Relaxed crystal structures

Ni15Al4Sb (P4/mmm), relaxed in r2SCAN:
{"group": "P4/mmm", "cell": {"a": 3.569, "c": 17.717}, "sites": [["Ni", "1a", 0, 0, 0], ["Ni", "2e", 0, 0.5, 0.5], ["Ni", "2g", 0, 0, 0.2051], ["Ni", "2g", 0, 0, 0.4018], ["Ni", "4i", 0, 0.5, 0.1077], ["Ni", "4i", 0, 0.5, 0.304], ["Al", "2h", 0.5, 0.5, 0.2069], ["Al", "2h", 0.5, 0.5, 0.4021], ["Sb", "1c", 0.5, 0.5, 0]]}

Mn2Ni4GaAl (P4/mmm), relaxed in r2SCAN:
{"group": "P4/mmm", "cell": {"a": 3.904, "c": 6.289}, "sites": [["Al", "1a", 0, 0, 0], ["Ga", "1d", 0.5, 0.5, 0.5], ["Mn", "1c", 0.5, 0.5, 0], ["Mn", "1b", 0, 0, 0.5], ["Ni", "4i", 0, 0.5, 0.2486]]}

Mn2Ni4AlSn (P4/mmm), relaxed in r2SCAN:
{"group": "P4/mmm", "cell": {"a": 3.992, "c": 6.446}, "sites": [["Al", "1a", 0, 0, 0], ["Sn", "1d", 0.5, 0.5, 0.5], ["Mn", "1c", 0.5, 0.5, 0], ["Mn", "1b", 0, 0, 0.5], ["Ni", "4i", 0, 0.5, 0.2323]]}

Mn2Ni4AlSb (P4/mmm), relaxed in r2SCAN:
{"group": "P4/mmm", "cell": {"a": 4.073, "c": 6.176}, "sites": [["Al", "1a", 0, 0, 0], ["Sb", "1d", 0.5, 0.5, 0.5], ["Mn", "1c", 0.5, 0.5, 0], ["Mn", "1b", 0, 0, 0.5], ["Ni", "4i", 0, 0.5, 0.232]]}

Mn2Ni4AlGe (P4/mmm), relaxed in r2SCAN:
{"group": "P4/mmm", "cell": {"a": 4.08, "c": 5.753}, "sites": [["Al", "1a", 0, 0, 0], ["Ge", "1d", 0.5, 0.5, 0.5], ["Mn", "1c", 0.5, 0.5, 0], ["Mn", "1b", 0, 0, 0.5], ["Ni", "4i", 0, 0.5, 0.2518]]}

Mn2FeNi4Al (P4/mmm), relaxed in r2SCAN:
{"group": "P4/mmm", "cell": {"a": 4.145, "c": 5.606}, "sites": [["Al", "1a", 0, 0, 0], ["Fe", "1d", 0.5, 0.5, 0.5], ["Mn", "1c", 0.5, 0.5, 0], ["Mn", "1b", 0, 0, 0.5], ["Ni", "4i", 0, 0.5, 0.2555]]}

Mn2Ni4ZnAl (P4/mmm), relaxed in r2SCAN:
{"group": "P4/mmm", "cell": {"a": 4.057, "c": 5.808}, "sites": [["Al", "1a", 0, 0, 0], ["Zn", "1d", 0.5, 0.5, 0.5], ["Mn", "1c", 0.5, 0.5, 0], ["Mn", "1b", 0, 0, 0.5], ["Ni", "4i", 0, 0.5, 0.2476]]}

Mn3Ni8ZnAl4 (P4/mmm), relaxed in r2SCAN:
{"group": "P4/mmm", "cell": {"a": 5.614, "c": 6.049}, "sites": [["Al", "1a", 0, 0, 0], ["Mn", "1c", 0.5, 0.5, 0], ["Mn", "2e", 0, 0.5, 0.5], ["Zn", "1b", 0, 0, 0.5], ["Al", "2f", 0, 0.5, 0], ["Al", "1d", 0.5, 0.5, 0.5], ["Ni", "8r", 0.2486, 0.2486, 0.2459]]}

TiMn2Ni4Al (P4/mmm), relaxed in r2SCAN:
{"group": "P4/mmm", "cell": {"a": 4.207, "c": 5.6}, "sites": [["Al", "1a", 0, 0, 0], ["Ti", "1d", 0.5, 0.5, 0.5], ["Mn", "1c", 0.5, 0.5, 0], ["Mn", "1b", 0, 0, 0.5], ["Ni", "4i", 0, 0.5, 0.2481]]}

Mn2Ni4AlSi (P4/mmm), relaxed in r2SCAN:
{"group": "P4/mmm", "cell": {"a": 3.823, "c": 6.389}, "sites": [["Al", "1a", 0, 0, 0], ["Si", "1d", 0.5, 0.5, 0.5], ["Mn", "1c", 0.5, 0.5, 0], ["Mn", "1b", 0, 0, 0.5], ["Ni", "4i", 0, 0.5, 0.2617]]}

Mn3Ni8BeAl4 (P4/mmm), relaxed in r2SCAN:
{"group": "P4/mmm", "cell": {"a": 5.775, "c": 5.561}, "sites": [["Al", "1a", 0, 0, 0], ["Mn", "1c", 0.5, 0.5, 0], ["Mn", "2e", 0, 0.5, 0.5], ["Be", "1b", 0, 0, 0.5], ["Al", "2f", 0, 0.5, 0], ["Al", "1d", 0.5, 0.5, 0.5], ["Ni", "8r", 0.2418, 0.2418, 0.2532]]}

MgMn2Ni4Al (P4/mmm), relaxed in r2SCAN:
{"group": "P4/mmm", "cell": {"a": 4.122, "c": 5.844}, "sites": [["Al", "1a", 0, 0, 0], ["Mg", "1d", 0.5, 0.5, 0.5], ["Mn", "1c", 0.5, 0.5, 0], ["Mn", "1b", 0, 0, 0.5], ["Ni", "4i", 0, 0.5, 0.2403]]}

MgMn2Ni4Al (P4/mmm), relaxed in r2SCAN:
{"group": "P4/mmm", "cell": {"a": 4.091, "c": 5.941}, "sites": [["Al", "1a", 0, 0, 0], ["Mg", "1d", 0.5, 0.5, 0.5], ["Mn", "1c", 0.5, 0.5, 0], ["Mn", "1b", 0, 0, 0.5], ["Ni", "4i", 0, 0.5, 0.2399]]}

MgMn2Ni4Al (I41/amd), relaxed in r2SCAN:
{"group": "I4_1/amd", "origin": 1, "cell": {"a": 5.825, "c": 11.722}, "sites": [["Al", "4a", 0, 0, 0], ["Mg", "4b", 0, 0, 0.5], ["Mn", "8e", 0, 0, 0.2535], ["Ni", "16f", 0.2379, 0.25, 0.125]]}
